Relaxed structures from a DFT study of the etch step (*F)(*O)TiF3 → the surface without it + TiF4(g) (TiF4 leaving; once the site has reacted with 4 HF) on bare anatase TiO2(101)

They can include metastable forms and reference structures, such as a clean host or a free molecule. Learned potentials proposed many of the starting structures, and made any amorphous part.

A slab (F4H4O96Ti48), relaxed in r2SCAN+rVV10 with the first 36 atoms held:
152
Lattice="11.3252 0 0 0 10.2475 0 0 0 27.5" pbc="T T F"
O 3.773 1.525 6
O 7.548 1.525 6
O 11.323 1.525 6
O 1.885 6.649 6
O 5.661 6.649 6
O 9.436 6.649 6
O 1.886 3.627 6.66
O 5.661 3.627 6.66
O 9.436 3.627 6.66
O 3.773 8.751 6.66
O 7.548 8.751 6.66
O 11.323 8.751 6.66
Ti 3.774 3.12 6.878
Ti 7.549 3.12 6.878
Ti 11.324 3.12 6.878
Ti 1.886 8.243 6.878
Ti 5.661 8.243 6.878
Ti 9.436 8.243 6.878
Ti 3.773 0.345 7.408
Ti 7.548 0.345 7.408
Ti 11.323 0.345 7.408
O 3.773 5.083 7.402
O 7.548 5.083 7.402
O 11.323 5.083 7.402
Ti 1.885 5.469 7.408
Ti 5.66 5.469 7.408
Ti 9.435 5.469 7.408
O 1.886 10.207 7.402
O 5.661 10.207 7.402
O 9.436 10.207 7.402
O 3.773 2.171 8.378
O 7.549 2.171 8.378
O 11.324 2.171 8.378
O 1.886 7.295 8.378
O 5.661 7.295 8.378
O 9.436 7.295 8.378
O 7.549 10.168 9.449
O 1.886 5.037 9.464
O 5.661 5.037 9.461
O 9.439 5.039 9.452
O 3.772 10.167 9.46
O 11.323 10.169 9.454
Ti 3.773 1.663 10.307
Ti 7.554 1.674 10.318
Ti 11.324 1.672 10.323
Ti 1.882 6.781 10.299
Ti 5.66 6.784 10.302
Ti 9.437 6.798 10.321
O 1.889 2.073 10.376
O 5.66 2.071 10.373
O 9.438 2.073 10.372
O -0.001 7.193 10.374
O 3.773 7.192 10.372
O 7.545 7.193 10.369
O 1.885 8.691 10.936
O 5.658 8.689 10.937
O 9.436 8.69 10.94
O 0 3.565 10.959
O 3.775 3.564 10.953
O 7.55 3.564 10.954
Ti 1.891 3.931 11.044
Ti 5.658 3.929 11.028
Ti 9.438 3.957 10.997
Ti 0.003 9.077 10.999
Ti 3.77 9.055 11.018
Ti 7.542 9.072 10.988
O 0.009 0.622 11.848
O 7.543 0.619 11.841
O 1.892 5.748 11.844
O 5.652 5.739 11.845
O 9.427 5.738 11.839
O 3.772 0.622 11.851
O 7.541 8.674 12.948
O 5.655 3.535 12.993
O 9.443 3.546 12.972
O 1.902 3.551 13.006
O 0.005 8.679 12.96
O 3.768 8.669 12.974
Ti 0 0.212 13.818
Ti 3.771 0.22 13.766
Ti 7.56 0.216 13.796
Ti 1.872 5.332 13.752
Ti 5.661 5.327 13.753
Ti 9.435 5.336 13.814
O 11.317 5.731 13.833
O 1.892 0.613 13.899
O 5.661 0.605 13.883
O 9.442 0.602 13.858
O 3.767 5.708 13.884
O 7.543 5.712 13.854
O 7.56 2.087 14.438
O 1.877 7.22 14.443
O 5.657 7.21 14.423
O 9.425 7.219 14.393
O 0.003 2.086 14.476
O 3.782 2.084 14.508
Ti 9.445 2.498 14.503
Ti 3.77 7.57 14.54
Ti 7.54 7.608 14.47
Ti 11.323 7.615 14.487
Ti 5.672 2.441 14.594
Ti 1.889 2.45 14.643
O 5.689 4.288 15.349
O 3.769 9.384 15.329
O 7.535 9.372 15.331
O 11.307 9.374 15.347
O 1.814 4.333 15.365
O 9.458 4.263 15.367
O 9.431 2.019 16.444
O 7.57 7.142 16.417
O 11.215 7.121 16.419
O 5.756 2.099 16.525
O 1.914 2.167 16.538
O 3.771 7.182 16.478
Ti 1.861 3.866 17.199
Ti 5.686 3.912 17.218
O 3.778 4.399 17.208
Ti 3.614 9.044 17.218
Ti 7.542 8.964 17.344
O 1.837 9.106 17.342
H 3.045 1.276 17.36
Ti 9.434 3.823 17.421
O 7.541 4.192 17.418
Ti 0.004 8.931 17.384
O 5.65 9.42 17.399
O 9.401 9.378 17.378
O 0.018 4.174 17.498
O 3.714 0.665 17.764
Ti 9.358 1.062 17.94
Ti 7.54 6.202 17.935
Ti 11.284 6.19 17.932
O 1.85 5.817 18.021
Ti 3.706 6.108 18.004
O 7.54 0.601 18.12
Ti 5.648 0.923 18.126
O 5.701 5.713 18.101
O 9.414 5.652 18.167
O 11.206 0.476 18.292
H 0.648 1.033 18.467
O 9.42 2.659 18.826
O 5.26 2.832 18.847
O 7.508 7.808 18.784
O 11.252 7.764 18.807
O 3.899 7.918 18.881
F 2.392 3.18 18.991
H 4.659 8.204 19.405
F 5.451 0.432 19.845
O 3.68 5.233 19.928
Ti 4.083 3.331 20.149
H 4.157 5.743 20.592
F 3.29 2.081 21.097
F 5.213 3.843 21.416

A slab (F4H4O96Ti48), relaxed in r2SCAN+rVV10 with the first 36 atoms held:
152
Lattice="11.3252 0 0 0 10.2475 0 0 0 27.5" pbc="T T F"
O 3.773 1.525 6
O 7.548 1.525 6
O 11.323 1.525 6
O 1.885 6.649 6
O 5.661 6.649 6
O 9.436 6.649 6
O 1.886 3.627 6.66
O 5.661 3.627 6.66
O 9.436 3.627 6.66
O 3.773 8.751 6.66
O 7.548 8.751 6.66
O 11.323 8.751 6.66
Ti 3.774 3.12 6.878
Ti 7.549 3.12 6.878
Ti 11.324 3.12 6.878
Ti 1.886 8.243 6.878
Ti 5.661 8.243 6.878
Ti 9.436 8.243 6.878
Ti 3.773 0.345 7.408
Ti 7.548 0.345 7.408
Ti 11.323 0.345 7.408
O 3.773 5.083 7.402
O 7.548 5.083 7.402
O 11.323 5.083 7.402
Ti 1.885 5.469 7.408
Ti 5.66 5.469 7.408
Ti 9.435 5.469 7.408
O 1.886 10.207 7.402
O 5.661 10.207 7.402
O 9.436 10.207 7.402
O 3.773 2.171 8.378
O 7.549 2.171 8.378
O 11.324 2.171 8.378
O 1.886 7.295 8.378
O 5.661 7.295 8.378
O 9.436 7.295 8.378
O 1.887 5.037 9.462
O 5.661 5.036 9.455
O 9.439 5.039 9.451
O 3.773 10.166 9.454
O 7.549 10.165 9.451
O 11.322 10.167 9.454
Ti 0.002 1.669 10.324
Ti 3.767 1.676 10.311
Ti 7.553 1.671 10.32
Ti 1.88 6.766 10.311
Ti 5.662 6.792 10.308
Ti 9.439 6.797 10.32
O 1.889 2.07 10.38
O 5.66 2.068 10.372
O 9.437 2.07 10.373
O 3.774 7.191 10.368
O 7.546 7.193 10.367
O 11.322 7.194 10.372
O 3.775 3.562 10.95
O 7.549 3.563 10.946
O 1.885 8.692 10.937
O 5.66 8.686 10.94
O 9.436 8.688 10.945
O 0 3.565 10.952
Ti 5.661 3.936 11.002
Ti 9.44 3.952 10.992
Ti 0.005 9.075 10.996
Ti 3.764 9.058 10.985
Ti 7.546 9.072 10.988
Ti 1.885 3.943 11.058
O 0.006 0.615 11.849
O 3.77 0.613 11.849
O 7.543 0.611 11.845
O 1.882 5.747 11.845
O 5.66 5.732 11.843
O 9.425 5.736 11.841
O 1.899 3.546 12.993
O 5.663 3.524 12.978
O 9.443 3.536 12.961
O 0.003 8.666 12.963
O 3.77 8.655 12.957
O 7.547 8.659 12.958
Ti 0.004 0.202 13.821
Ti 3.756 0.222 13.762
Ti 7.556 0.201 13.805
Ti 1.869 5.284 13.813
Ti 5.665 5.327 13.766
Ti 9.438 5.329 13.807
O 11.313 5.721 13.844
O 1.892 0.586 13.899
O 5.658 0.585 13.874
O 9.438 0.586 13.862
O 3.772 5.706 13.855
O 7.542 5.705 13.859
O 7.553 2.076 14.426
O 5.66 7.195 14.431
O 9.427 7.204 14.43
O -0.001 2.077 14.463
O 3.784 2.069 14.474
Ti 5.664 2.444 14.524
Ti 9.442 2.482 14.487
O 1.882 7.211 14.451
Ti 0.001 7.606 14.487
Ti 3.759 7.565 14.463
Ti 7.543 7.604 14.48
Ti 1.883 2.46 14.66
O 9.43 4.243 15.348
O 5.649 4.253 15.348
O 3.776 9.344 15.335
O 7.528 9.359 15.35
O 1.845 4.307 15.372
O 11.303 9.362 15.353
O 9.42 2.003 16.434
O 7.554 7.124 16.44
O 11.286 7.115 16.434
O 5.752 2.03 16.493
O 1.932 2.104 16.492
O 3.79 7.109 16.459
Ti 3.613 9.034 17.217
Ti 5.682 3.897 17.251
O 3.753 4.247 17.336
O 1.854 9.145 17.335
H 3.035 1.224 17.441
Ti 1.847 3.711 17.382
Ti 9.448 3.836 17.38
O 7.539 4.221 17.383
O 11.307 4.215 17.383
Ti 0.004 8.935 17.398
Ti 7.551 8.933 17.381
O 9.415 9.363 17.389
O 5.655 9.379 17.455
O 3.742 0.635 17.808
Ti 9.374 1.072 17.945
Ti 3.731 6.075 17.9
Ti 0.004 6.166 17.931
Ti 7.553 6.18 17.946
Ti 5.697 0.958 18.007
O 5.651 5.686 18.106
O 7.549 0.563 18.175
O 1.876 5.696 18.18
O 9.428 5.662 18.161
O 11.21 0.497 18.304
H 0.612 1.11 18.52
O 9.43 2.674 18.806
O 5.556 2.793 18.812
O 7.551 7.775 18.808
O 11.303 7.762 18.812
O 3.728 7.802 18.875
O 1.811 2.78 18.969
H 3.125 8.01 19.598
H 1.832 3.062 19.889
F 5.344 0.737 19.967
F 4.084 4.258 20.368
Ti 4.805 2.607 20.528
F 3.335 1.863 21.187
F 6.019 2.831 21.762

A slab (H4O96Ti47), relaxed in r2SCAN+rVV10 with the first 36 atoms held:
147
Lattice="11.3252 0 0 0 10.2475 0 0 0 27.5" pbc="T T F"
O 3.773 1.525 6
O 7.548 1.525 6
O 11.323 1.525 6
O 1.885 6.649 6
O 5.661 6.649 6
O 9.436 6.649 6
O 1.886 3.627 6.66
O 5.661 3.627 6.66
O 9.436 3.627 6.66
O 3.773 8.751 6.66
O 7.548 8.751 6.66
O 11.323 8.751 6.66
Ti 3.774 3.12 6.878
Ti 7.549 3.12 6.878
Ti 11.324 3.12 6.878
Ti 1.886 8.243 6.878
Ti 5.661 8.243 6.878
Ti 9.436 8.243 6.878
Ti 3.773 0.345 7.408
Ti 7.548 0.345 7.408
Ti 11.323 0.345 7.408
O 3.773 5.083 7.402
O 7.548 5.083 7.402
O 11.323 5.083 7.402
Ti 1.885 5.469 7.408
Ti 5.66 5.469 7.408
Ti 9.435 5.469 7.408
O 1.886 10.207 7.402
O 5.661 10.207 7.402
O 9.436 10.207 7.402
O 3.773 2.171 8.378
O 7.549 2.171 8.378
O 11.324 2.171 8.378
O 1.886 7.295 8.378
O 5.661 7.295 8.378
O 9.436 7.295 8.378
O 9.437 5.038 9.449
O 7.548 10.163 9.449
O 11.324 10.166 9.448
O 1.884 5.036 9.463
O 5.658 5.038 9.451
O 3.776 10.166 9.453
Ti -0.001 1.671 10.321
Ti 3.766 1.678 10.313
Ti 7.547 1.669 10.321
Ti 1.888 6.758 10.313
Ti 5.663 6.792 10.322
Ti 9.441 6.796 10.322
O 1.885 2.067 10.381
O 5.658 2.066 10.372
O 9.435 2.067 10.373
O 0.001 7.189 10.369
O 3.776 7.191 10.37
O 7.549 7.191 10.366
O 3.773 3.562 10.947
O 7.546 3.563 10.942
O 11.321 3.563 10.949
O 1.889 8.692 10.933
O 5.662 8.685 10.943
O 9.438 8.686 10.94
Ti 5.659 3.949 10.989
Ti 9.435 3.952 10.985
Ti 0.011 9.068 10.98
Ti 3.765 9.063 10.981
Ti 7.55 9.071 10.983
Ti 1.883 3.94 11.062
O 0.003 0.606 11.845
O 3.763 0.611 11.85
O 7.543 0.603 11.843
O 5.67 5.728 11.846
O 9.434 5.732 11.843
O 1.896 5.742 11.85
O 0.008 8.647 12.945
O 1.884 3.536 12.993
O 5.649 3.522 12.96
O 9.432 3.531 12.955
O 7.55 8.646 12.956
O 3.774 8.654 12.96
Ti 3.753 0.217 13.772
Ti 7.539 0.182 13.806
Ti 11.319 0.186 13.799
Ti 1.889 5.255 13.822
Ti 5.679 5.305 13.812
Ti 9.451 5.31 13.813
O 0.004 5.695 13.844
O 1.88 0.564 13.898
O 5.654 0.564 13.865
O 9.431 0.564 13.856
O 3.784 5.697 13.864
O 7.557 5.679 13.871
O 7.543 2.067 14.397
O 11.308 2.058 14.438
O 1.897 7.198 14.449
O 5.674 7.185 14.42
O 9.44 7.185 14.421
O 3.771 2.06 14.469
Ti 5.656 2.462 14.481
Ti 9.431 2.462 14.462
Ti 0.019 7.58 14.457
Ti 3.772 7.563 14.453
Ti 7.559 7.591 14.475
Ti 1.868 2.429 14.67
O 11.303 9.325 15.34
O 5.669 4.21 15.355
O 9.472 4.215 15.359
O 1.882 4.276 15.386
O 7.559 9.333 15.356
O 3.778 9.355 15.356
O 5.724 1.953 16.43
O 9.359 1.963 16.404
O 3.84 7.106 16.434
O 7.55 7.073 16.434
O 11.297 7.065 16.408
O 1.805 2.05 16.484
Ti 3.644 9.001 17.237
Ti 0.008 8.878 17.342
O 1.894 9.109 17.347
Ti 1.89 3.654 17.399
Ti 5.694 3.762 17.39
Ti 9.462 3.784 17.387
O 3.78 4.16 17.366
O 7.558 4.154 17.406
Ti 7.517 8.867 17.398
O 5.671 9.305 17.42
O 0.024 4.13 17.469
O 9.433 9.282 17.459
H 0.686 1.091 17.566
Ti 3.767 6.035 17.837
Ti 5.751 0.995 17.93
Ti 9.393 1.004 17.881
Ti 0.035 6.119 17.908
Ti 7.559 6.111 17.928
O 11.307 0.539 17.976
O 5.654 5.614 18.145
O 9.448 5.614 18.134
O 1.918 5.68 18.115
O 3.869 0.47 18.246
O 7.561 0.484 18.202
H 3.172 1.116 18.467
O 5.66 2.602 18.804
O 9.472 2.584 18.79
O 0.025 7.709 18.787
O 7.532 7.692 18.817
O 3.71 7.707 18.888
O 2.005 2.788 19.031
H 2.936 7.851 19.446
H 1.238 2.483 19.525

A slab (H4O96Ti47), relaxed in r2SCAN+rVV10 with the first 36 atoms held:
147
Lattice="11.3252 0 0 0 10.2475 0 0 0 27.5" pbc="T T F"
O 3.773 1.525 6
O 7.548 1.525 6
O 11.323 1.525 6
O 1.886 6.649 6
O 5.661 6.649 6
O 9.436 6.649 6
O 1.886 3.627 6.66
O 5.661 3.627 6.66
O 9.436 3.627 6.66
O 3.773 8.751 6.66
O 7.548 8.751 6.66
O 11.323 8.751 6.66
Ti 3.774 3.12 6.878
Ti 7.549 3.12 6.878
Ti 11.324 3.12 6.878
Ti 1.886 8.243 6.878
Ti 5.661 8.243 6.878
Ti 9.436 8.243 6.878
Ti 3.773 0.345 7.408
Ti 7.548 0.345 7.408
Ti 11.323 0.345 7.408
O 3.773 5.083 7.402
O 7.548 5.083 7.402
O 11.324 5.083 7.402
Ti 1.885 5.469 7.408
Ti 5.66 5.469 7.408
Ti 9.435 5.469 7.408
O 1.886 10.207 7.402
O 5.661 10.207 7.402
O 9.436 10.207 7.402
O 3.774 2.171 8.378
O 7.549 2.171 8.378
O 11.324 2.171 8.378
O 1.886 7.295 8.378
O 5.661 7.295 8.378
O 9.436 7.295 8.378
O 5.66 5.04 9.45
O 7.549 10.164 9.449
O 1.885 5.038 9.459
O 9.438 5.04 9.452
O -0.001 10.165 9.452
O 3.774 10.165 9.452
Ti 0 1.669 10.325
Ti 3.769 1.678 10.313
Ti 7.549 1.67 10.322
Ti 1.883 6.772 10.314
Ti 5.663 6.795 10.321
Ti 9.44 6.793 10.322
O 1.887 2.068 10.38
O 5.659 2.067 10.371
O 9.435 2.068 10.373
O 3.775 7.195 10.366
O 7.549 7.192 10.367
O 11.323 7.193 10.369
O 3.774 3.564 10.944
O 7.548 3.564 10.939
O 11.322 3.564 10.948
O 1.887 8.692 10.944
O 5.662 8.687 10.943
O 9.437 8.688 10.942
Ti 1.884 3.946 11.041
Ti 5.661 3.95 10.987
Ti 9.437 3.951 10.992
Ti 0.005 9.074 10.989
Ti 3.767 9.064 10.981
Ti 7.551 9.072 10.983
O 3.77 0.61 11.846
O 7.546 0.603 11.844
O 11.323 0.607 11.847
O 1.89 5.747 11.844
O 5.663 5.731 11.844
O 9.434 5.732 11.846
O 1.887 3.548 12.979
O 5.663 3.525 12.956
O 9.431 3.528 12.961
O 7.552 8.643 12.956
O 3.78 8.654 12.963
O 11.32 8.651 12.961
Ti 3.764 0.213 13.769
Ti 7.546 0.177 13.808
Ti 11.32 0.18 13.818
Ti 1.879 5.272 13.81
Ti 5.671 5.307 13.809
Ti 9.444 5.308 13.814
O 1.885 0.568 13.876
O 5.658 0.56 13.866
O 9.432 0.558 13.869
O 3.778 5.7 13.861
O 7.552 5.686 13.863
O 11.321 5.7 13.85
O 3.78 2.067 14.427
O 7.548 2.062 14.411
O 11.311 2.064 14.423
O 1.89 7.204 14.435
O 5.665 7.184 14.433
O 9.436 7.183 14.444
Ti 5.663 2.462 14.474
Ti 9.435 2.461 14.479
Ti 0.011 7.588 14.481
Ti 3.767 7.564 14.459
Ti 7.554 7.588 14.475
Ti 1.877 2.428 14.608
O 5.664 4.211 15.35
O 9.45 4.212 15.359
O 1.873 4.288 15.376
O 7.541 9.33 15.354
O 11.32 9.337 15.361
O 3.761 9.357 15.362
O 1.87 2.046 16.417
O 5.709 1.952 16.425
O 9.404 1.953 16.428
O 0.004 7.073 16.427
O 3.79 7.105 16.439
O 7.537 7.07 16.433
Ti 3.632 9.008 17.246
Ti 1.866 3.603 17.31
Ti 5.676 3.768 17.381
Ti 9.453 3.777 17.389
O 0.013 4.127 17.437
O 3.764 4.159 17.353
O 7.543 4.157 17.407
Ti 0.01 8.893 17.397
Ti 7.515 8.87 17.39
O 1.877 9.154 17.386
O 5.658 9.304 17.416
O 9.425 9.3 17.4
Ti 3.739 6.023 17.839
Ti 5.73 0.996 17.926
Ti 9.366 1.004 17.932
Ti 0.034 6.107 17.913
Ti 7.551 6.11 17.924
O 5.633 5.619 18.14
O 9.445 5.616 18.125
O 3.859 0.475 18.247
O 7.545 0.478 18.222
O 1.905 5.627 18.187
O 11.205 0.45 18.305
H 0.611 1.075 18.477
H 3.15 1.125 18.454
O 5.636 2.604 18.8
O 9.431 2.604 18.807
O 0.011 7.696 18.809
O 7.538 7.696 18.81
O 1.946 2.507 18.882
O 3.689 7.707 18.889
H 2.91 7.854 19.441
H 1.973 2.876 19.77

A slab (H4O96Ti47), relaxed in r2SCAN+rVV10 with the first 36 atoms held:
147
Lattice="11.3252 0 0 0 10.2475 0 0 0 27.5" pbc="T T F"
O 3.773 1.525 6
O 7.548 1.525 6
O 11.323 1.525 6
O 1.885 6.649 6
O 5.661 6.649 6
O 9.436 6.649 6
O 1.886 3.627 6.66
O 5.661 3.627 6.66
O 9.436 3.627 6.66
O 3.773 8.751 6.66
O 7.548 8.751 6.66
O 11.323 8.751 6.66
Ti 3.774 3.12 6.878
Ti 7.549 3.12 6.878
Ti 11.324 3.12 6.878
Ti 1.886 8.243 6.878
Ti 5.661 8.243 6.878
Ti 9.436 8.243 6.878
Ti 3.773 0.345 7.408
Ti 7.548 0.345 7.408
Ti 11.323 0.345 7.408
O 3.773 5.083 7.402
O 7.548 5.083 7.402
O 11.323 5.083 7.402
Ti 1.885 5.469 7.408
Ti 5.66 5.469 7.408
Ti 9.435 5.469 7.408
O 1.886 10.207 7.402
O 5.661 10.207 7.402
O 9.436 10.207 7.402
O 3.773 2.171 8.378
O 7.549 2.171 8.378
O 11.324 2.171 8.378
O 1.886 7.295 8.378
O 5.661 7.295 8.378
O 9.436 7.295 8.378
O 7.548 10.163 9.449
O 1.885 5.038 9.457
O 5.66 5.04 9.45
O 9.438 5.039 9.452
O -0.001 10.164 9.453
O 3.772 10.164 9.454
Ti 0 1.666 10.325
Ti 3.77 1.675 10.315
Ti 7.55 1.669 10.322
Ti 1.883 6.773 10.313
Ti 5.661 6.794 10.321
Ti 9.44 6.793 10.322
O 1.887 2.066 10.379
O 5.66 2.066 10.373
O 9.436 2.066 10.374
O 3.774 7.194 10.368
O 7.549 7.191 10.367
O 11.323 7.193 10.37
O 3.775 3.563 10.943
O 7.548 3.563 10.938
O 11.323 3.563 10.946
O 1.886 8.69 10.949
O 5.661 8.687 10.942
O 9.436 8.687 10.942
Ti 1.884 3.945 11.036
Ti 5.661 3.95 10.988
Ti 9.438 3.95 10.991
Ti 0.003 9.073 10.993
Ti 3.766 9.064 10.984
Ti 7.549 9.07 10.982
O 0.001 0.607 11.849
O 3.771 0.609 11.848
O 7.55 0.602 11.845
O 1.887 5.744 11.841
O 5.663 5.733 11.845
O 9.434 5.731 11.845
O 1.888 3.546 12.977
O 5.666 3.526 12.954
O 9.432 3.526 12.959
O 7.547 8.639 12.956
O 3.783 8.654 12.967
O 11.312 8.653 12.964
Ti 3.768 0.207 13.773
Ti 7.549 0.178 13.806
Ti 11.323 0.177 13.822
Ti 1.874 5.272 13.807
Ti 5.671 5.308 13.809
Ti 9.445 5.306 13.813
O 1.889 0.564 13.878
O 5.661 0.559 13.865
O 9.436 0.554 13.874
O 3.776 5.701 13.855
O 7.55 5.686 13.862
O 11.319 5.696 13.853
O 3.783 2.067 14.425
O 7.552 2.061 14.405
O 11.316 2.064 14.42
O 1.882 7.206 14.408
O 9.436 7.182 14.442
Ti 5.665 2.46 14.472
Ti 9.439 2.459 14.479
O 5.661 7.178 14.456
Ti 0.007 7.589 14.486
Ti 3.758 7.556 14.462
Ti 7.552 7.586 14.474
Ti 1.881 2.429 14.6
O 5.661 4.211 15.348
O 9.455 4.21 15.357
O 1.877 4.286 15.373
O 0.007 9.334 15.367
O 7.544 9.329 15.353
O 3.772 9.355 15.369
O 1.873 2.041 16.416
O 5.719 1.953 16.417
O 9.411 1.951 16.426
O 0.016 7.068 16.432
O 3.702 7.089 16.427
O 7.562 7.07 16.431
Ti 1.87 3.59 17.307
Ti 3.655 8.994 17.25
Ti 5.682 3.779 17.376
Ti 9.462 3.773 17.387
O 0.023 4.132 17.438
O 3.765 4.161 17.354
O 7.554 4.152 17.393
Ti 0.03 8.885 17.41
Ti 7.534 8.872 17.382
O 1.899 9.098 17.426
O 5.676 9.312 17.411
O 9.427 9.3 17.403
Ti 3.704 6.02 17.842
Ti 5.743 1.007 17.919
Ti 9.377 1.001 17.93
Ti 0.025 6.11 17.924
Ti 7.552 6.102 17.917
O 5.647 5.606 18.129
O 9.444 5.61 18.132
O 3.876 0.472 18.24
O 7.555 0.481 18.224
O 1.907 5.654 18.209
O 11.219 0.449 18.293
H 0.625 1.07 18.481
H 3.164 1.111 18.465
O 5.644 2.61 18.794
O 9.443 2.603 18.804
O 7.49 7.691 18.811
O 11.285 7.695 18.811
O 1.949 2.51 18.885
O 3.945 7.698 18.873
H 4.837 7.827 19.227
H 1.967 2.879 19.773
